Relaxed structures: Fm-3m VN(100) on I4/mmm Ba2ZrO4(001)

2 cells of VN(100) on 1 of Ba2ZrO4(001), with [010] along [010]; the film is strained by +2.0% and +2.0% in the plane and −0.9% along its normal. The learned potential PET-MAD placed the film on the substrate, for up to three pairs of terminations. DFT then relaxed up to 6 Å on each side of the interface, with the rest of the substrate held and the rest of the film rigid, and the same atoms of each slab alone.

The interface (6 Ba, 12 N, 12 O, 12 V and 3 Zr atoms), relaxed in r2SCAN+rVV10:
45
Lattice="4.1816 0 0 0 4.1816 0 0 0 43.2" pbc="T T F"
O 4.17 0.004 6.585
Ba 2.094 2.093 6.703
Zr 4.179 0.002 8.649
O 4.175 2.093 8.655
O 2.086 4.179 8.653
Ba 2.088 2.091 10.658
O 4.176 0.008 10.8
O 2.091 2.091 13.263
Ba 0 0 13.399
O 2.091 0 15.381
O 0 2.091 15.381
Zr 2.091 2.091 15.381
Ba 0 0 17.364
O 2.091 2.091 17.5
O 0.011 0.002 19.982
Ba 2.085 2.079 20.105
O 0.001 2.083 22.076
O 2.093 4.173 22.076
Zr 4.171 4.163 22.104
Ba 2.022 2.015 23.989
O 0.07 0.057 24.212
V 0.086 0.07 26.42
N 2.279 0.216 26.41
N 0.234 2.263 26.41
V 2.407 2.391 26.762
N 0.247 0.228 28.446
V 2.396 0.087 28.476
V 0.109 2.376 28.477
N 2.224 2.204 28.585
V 0.082 0.06 30.496
N 2.23 0.217 30.512
N 0.237 2.209 30.513
V 2.401 2.38 30.568
N 0.195 0.178 32.516
V 2.286 0.178 32.516
V 0.195 2.269 32.516
N 2.286 2.269 32.516
N 2.297 0.179 34.538
N 0.206 2.27 34.538
V 0.206 0.178 34.62
V 2.297 2.269 34.62
V 2.288 0.179 36.419
V 0.197 2.27 36.419
N 0.202 0.18 36.645
N 2.292 2.271 36.645

The strained slab of Fm-3m VN(100) alone (12 N and 12 V atoms), relaxed in r2SCAN+rVV10:
24
Lattice="4.1816 0 0 0 4.1816 0 0 0 24" pbc="T T F"
N 2.23 0.112 6.875
N 0.136 2.199 6.874
V 0.075 0.173 7.111
V 2.29 2.138 7.11
N 0.207 0.037 8.976
V 2.344 0.226 8.968
V 0.021 2.083 8.966
N 2.157 2.271 8.976
N 2.178 0.059 10.979
V 0.027 0.22 10.998
V 2.341 2.09 10.999
N 0.189 2.25 10.979
N 0.134 0.109 12.979
V 2.224 0.109 12.979
V 0.134 2.2 12.979
N 2.224 2.2 12.979
N 2.235 0.11 15.001
N 0.144 2.2 15.001
V 0.145 0.109 15.084
V 2.236 2.2 15.084
V 2.226 0.11 16.882
V 0.136 2.201 16.882
N 0.14 0.111 17.108
N 2.231 2.202 17.108
